Relaxed crystal structures

SrS (Pm-3m), relaxed in r2SCAN+rVV10:
{"group": "Pm-3m", "cell": {"a": 3.634}, "sites": [["Sr", "1a", 0, 0, 0], ["S", "1b", 0.5, 0.5, 0.5]]}

SrHfS2 (P63/mmc), relaxed in r2SCAN+rVV10:
{"group": "P6_3/mmc", "cell": {"a": 3.71, "c": 13.802}, "sites": [["Sr", "2a", 0, 0, 0], ["Hf", "2d", "1/3", "2/3", 0.75], ["S", "4f", "1/3", "2/3", 0.1392]]}

Sr2MgS3 (P-3m1), relaxed in r2SCAN+rVV10:
{"group": "P-3m1", "cell": {"a": 4.061, "c": 9.972}, "sites": [["Mg", "1a", 0, 0, 0], ["Sr", "2d", "1/3", "2/3", 0.6804], ["S", "2d", "1/3", "2/3", 0.1387], ["S", "1b", 0, 0, 0.5]]}

Ca2MgS3 (P-3m1), relaxed in r2SCAN+rVV10:
{"group": "P-3m1", "cell": {"a": 3.899, "c": 9.557}, "sites": [["Mg", "1a", 0, 0, 0], ["Ca", "2d", "1/3", "2/3", 0.6748], ["S", "2d", "1/3", "2/3", 0.1493], ["S", "1b", 0, 0, 0.5]]}
